Relaxed surfaces of Lu5CdSc5SiO18 (Pc)

Miller indices refer to the conventional cell with roughly a = 10.4 Å, b = 6.0 Å, c = 11.9 Å, beta = 90.4°. A slab's termination, or an adsorbate's site, needn't be the most stable one. Unless it was free, the lattice is the bulk crystal's, which may come from another functional.

A (001) slab (2 Cd, 10 Lu, 36 O, 10 Sc and 2 Si atoms), relaxed in r2SCAN with the first 27 atoms held:
60
Lattice="6.0169 0 0 0 10.4054 0 0 0 27.2727" pbc="T T F"
Sc 5.021 1.735 11.627
Sc 2.021 3.531 11.647
Sc 5.102 8.588 11.639
Sc 2.033 10.328 11.607
Sc 5.093 5.289 11.672
O 0.372 6.937 11.671
Si 2.102 6.935 11.651
O 2.994 1.724 11.867
O 0.004 3.498 11.92
O 2.957 8.441 11.862
O 2.171 6.738 13.415
O 5.065 8.773 13.636
O 1.868 10.348 13.637
O 5.096 1.577 13.664
O 2.107 3.587 13.664
O 4.861 5.242 13.67
Lu 3.008 1.702 14.441
Lu 0.009 3.471 14.44
Lu 2.997 8.599 14.436
Cd 6.012 6.912 14.651
Lu 3.009 5.214 14.898
Lu 0.003 10.353 14.904
O 1.075 1.834 15.624
O 4.074 3.356 15.643
O 3.842 10.359 15.619
O 0.932 5.076 15.697
O 1.151 8.542 15.664
O 0.924 1.699 7.622
O 3.918 3.608 7.592
O 4.12 10.401 7.643
O 1.164 5.329 7.703
Lu 2.978 1.796 8.25
Lu 5.963 3.557 8.273
Lu 3.184 8.811 8.622
Lu 5.926 0.281 8.809
Cd 0.197 6.821 8.836
Lu 2.935 5.013 8.878
O 5.054 8.523 9.477
O 2.103 10.303 9.521
O 4.907 1.936 9.587
O 1.936 3.332 9.62
O 5.023 5.143 9.648
O 2.206 7.188 9.817
O 6.005 10.37 11.233
O 2.896 5.429 11.347
O 4.022 7.115 15.675
O 5.861 10.099 17.137
Si 4.126 7.013 17.353
O 3.19 5.661 17.497
Sc 1.149 8.759 17.629
Sc 3.915 10.388 17.639
Sc 0.752 1.622 17.709
Sc 3.92 3.503 17.738
Sc 1.015 5.05 17.738
O 5.721 7.097 17.768
O 3.29 8.291 17.918
O 1.93 3.26 18.034
O 4.74 1.727 18.156
O 2.019 0.167 18.27
O 5.461 4.383 18.464

A (010) slab (4 Cd, 20 Lu, 72 O, 20 Sc and 4 Si atoms), relaxed in r2SCAN with the first 45 atoms held:
120
Lattice="10.4054 0 0 -0.0947 12.0333 0 0 0 26.5622" pbc="T T F"
O 7.137 1.007 10.912
O 6.738 4.537 10.947
O 0.001 0.725 10.951
O 5.421 2.529 11.718
O 8.441 2.984 11.733
Lu 5.261 0.003 11.784
O 1.724 2.989 11.77
Lu 1.702 5.563 11.784
Lu 8.599 5.558 11.773
Lu 5.214 6.02 11.785
O 1.677 9.006 11.798
O 8.394 9 11.836
Lu 1.654 11.579 11.785
Lu 8.552 11.574 11.796
O 5.374 8.546 11.851
O -0.046 6.741 12.618
O 6.691 10.554 12.622
O 7.09 7.023 12.657
Si 6.887 8.789 12.691
O 3.539 10.802 12.686
O 3.356 6.765 12.85
Sc 10.281 8.745 12.76
Sc 3.484 8.786 12.772
O 10.3 10.775 12.925
O 8.589 0.769 13.642
O 5.242 4.792 13.637
O 1.881 0.729 13.717
Sc 1.735 2.749 13.797
O 8.773 4.758 13.841
O 5.123 0.802 13.861
Sc 5.289 2.793 13.869
Sc 8.588 2.761 13.878
O 1.577 4.786 13.872
O 6.89 8.809 14.421
Lu 10.4 0.009 14.79
O 10.377 2.431 14.807
O 3.498 3.042 14.797
Lu 3.471 5.562 14.802
Cd 6.912 5.772 14.788
Lu 10.353 6.026 14.796
O 10.329 8.447 14.778
O 3.451 9.059 14.789
Lu 3.424 11.578 14.784
Cd 6.864 11.789 14.798
O 6.937 2.793 15.165
O 8.642 0.873 7.662
O 5.206 4.626 7.658
O 1.851 0.794 7.778
O 5.079 0.757 7.805
O 8.808 4.74 7.786
O 1.628 4.764 7.823
Sc 1.727 2.771 7.864
Sc 5.248 2.682 8.021
Sc 8.612 2.813 8.018
O 6.89 8.915 8.605
Cd 6.888 5.692 8.703
O -0.029 8.238 8.703
O 3.413 9.291 8.693
Cd 6.89 11.74 8.68
Lu 10.395 0.11 8.834
Lu -0.039 5.984 8.8
Lu 3.393 11.569 8.791
O 0.012 2.489 8.902
O 3.445 3.004 8.904
Lu 3.5 5.419 8.86
O 6.931 2.787 9.201
Sc 8.579 8.748 9.531
Sc 5.202 8.841 9.537
Sc 1.693 8.759 9.58
O 5.035 6.775 9.696
O 1.454 10.827 9.726
O 8.789 10.804 9.731
O 1.909 6.694 9.876
O 8.503 6.704 9.917
O 5.199 10.883 9.956
O 10.359 4.766 10.683
O 3.382 0.721 10.761
Sc 3.518 2.729 10.862
Sc 10.332 2.74 10.864
Si 6.934 2.766 10.896
O 3.601 4.743 10.95
Sc 5.244 8.836 15.586
Sc 8.543 8.766 15.576
O 5.081 6.85 15.719
Sc 1.697 8.736 15.714
O 1.521 10.775 15.751
O 8.732 10.767 15.767
O 1.833 6.729 15.926
O 8.501 6.772 16.012
O 5.203 10.85 16.018
O 10.341 4.826 16.665
O 3.322 0.711 16.834
Sc 10.371 2.744 16.892
Sc 3.491 2.803 16.873
Si 6.935 2.765 16.926
O 3.664 4.848 16.934
O 0.016 0.679 17.086
O 7.234 0.924 17.109
O 6.643 4.604 17.133
O 5.391 2.395 17.544
O 8.469 3.108 17.576
O 8.394 8.957 17.641
Lu 5.195 0.04 17.741
Lu 8.632 5.51 17.715
Lu 5.193 6.137 17.711
O 5.404 8.598 17.653
O 1.721 3.226 17.763
Lu 1.738 5.555 17.769
O 1.7 8.985 17.757
Lu 1.626 11.423 17.776
Lu 8.606 11.461 17.761
Si 6.903 8.794 18.439
Sc 10.259 8.625 18.607
Sc 3.536 8.835 18.635
O 10.333 6.663 18.723
O 3.399 6.877 18.804
O 3.551 10.813 18.794
O 6.791 10.353 18.91
O 10.277 10.585 18.919
O 7.016 7.251 18.956

A (110) slab (4 Cd, 20 Lu, 72 O, 20 Sc and 4 Si atoms), relaxed in r2SCAN with the first 40 atoms held:
120
Lattice="12.0337 0 0 0.0819 12.0195 0 0 0 24.3625" pbc="T T F"
Sc 8.792 2.013 11.21
Lu 0.009 0.003 11.312
O 2.431 0.016 11.325
Lu 6.026 0.006 11.317
O 8.448 0.001 11.299
O 10.787 1.857 11.342
Lu 0.043 5.959 11.346
Lu 6.06 5.959 11.347
O 10.856 7.827 11.307
Sc 8.84 7.932 11.346
O 6.82 8.096 11.341
O 0.796 9.848 11.331
Sc 2.817 10.001 11.334
O 4.855 10.161 11.328
O 6.8 2.143 11.407
Si 2.8 4.038 11.41
O 4.566 4.23 11.378
O 2.568 5.77 11.379
O 1.032 3.891 11.534
O 8.585 5.837 11.494
O 10.582 5.069 12.829
O 4.759 0.953 12.923
O 2.999 3.16 12.905
O 10.872 11.083 12.922
Sc 2.729 1.066 13.048
Lu 5.572 3.026 13.029
Lu 11.588 3.037 13.049
O 9.016 3.212 12.994
O 7.049 4.765 13.045
Si 8.817 4.945 12.979
O 4.832 6.87 12.959
O 0.843 7.112 13.078
O 3.096 8.972 13.084
Lu 5.616 8.982 13.084
O 9.113 8.968 13.077
Lu 11.633 8.973 13.068
Sc 8.834 10.998 13.058
O 0.725 1.083 13.203
Sc 2.834 6.96 13.176
O 6.813 10.924 13.193
O 10.17 1.93 7.175
O 7.172 1.488 7.451
O 4.728 3.904 7.71
O 0.823 4.268 7.729
O 6.81 7.649 7.729
O 0.796 10.416 7.718
Sc 8.837 7.741 7.829
O 10.826 8 7.823
O 4.822 10.032 7.815
Sc 2.836 10.299 7.831
O 3.176 0.196 7.907
Si 8.743 1.594 7.866
O 9.234 5.821 7.921
O 3.229 6.114 7.947
Lu 5.509 0.059 7.998
Lu 11.388 0.068 7.991
Sc 2.791 4.202 7.985
Lu 5.481 5.961 8.032
Lu 11.495 5.899 8.075
O 9.211 12.009 8.144
O 8.727 2.636 9.241
O 0.692 1.027 9.33
Lu 6.043 8.971 9.4
Lu 12.092 9.029 9.373
O 6.821 11.044 9.408
Cd 5.735 3.038 9.529
Sc 8.805 4.742 9.477
O 6.801 5.035 9.462
O 0.786 6.89 9.468
O 8.603 8.851 9.511
O 2.581 9.081 9.479
Sc 2.785 1.137 9.603
Cd 12.01 3.068 9.565
Sc 2.836 7.035 9.62
O 4.818 1.026 9.747
Sc 8.865 10.875 9.657
O 10.926 10.911 9.719
O 10.808 4.896 9.834
O 4.867 7.077 9.766
O 2.776 3.232 9.881
O 8.867 5.748 14.51
O 6.736 1.89 14.607
O 0.808 4.096 14.559
O 6.801 7.945 14.649
O 0.766 10.116 14.644
Sc 2.829 10.131 14.72
Sc 8.771 1.951 14.752
Cd 11.632 5.92 14.828
Sc 8.837 7.846 14.796
Lu 5.547 0.009 14.938
O 3.069 0.136 14.855
O 10.813 2.122 14.914
O 4.813 3.943 14.922
Sc 2.814 4.246 14.924
Cd 5.879 5.938 14.86
O 9.171 11.929 14.879
O 10.925 7.971 15.045
O 4.862 9.935 14.969
Lu 11.627 11.992 14.951
O 2.917 6.353 15.151
O 2.475 9.008 16.237
Lu 6.129 3.009 16.349
Lu 0.117 3.08 16.313
O 8.378 2.857 16.431
Sc 8.823 4.769 16.402
Lu 0.223 8.937 16.385
Lu 6.108 8.936 16.39
O 0.788 0.971 16.515
Sc 2.782 1.239 16.548
O 2.376 3.159 16.473
Si 2.872 7.404 16.521
O 8.437 8.801 16.485
Sc 8.866 10.717 16.538
O 6.875 10.989 16.526
O 4.798 1.339 16.663
O 10.792 4.713 16.667
O 6.889 5.07 16.676
O 10.896 10.592 16.659
O 4.437 7.524 16.953
O 1.439 7.061 17.196
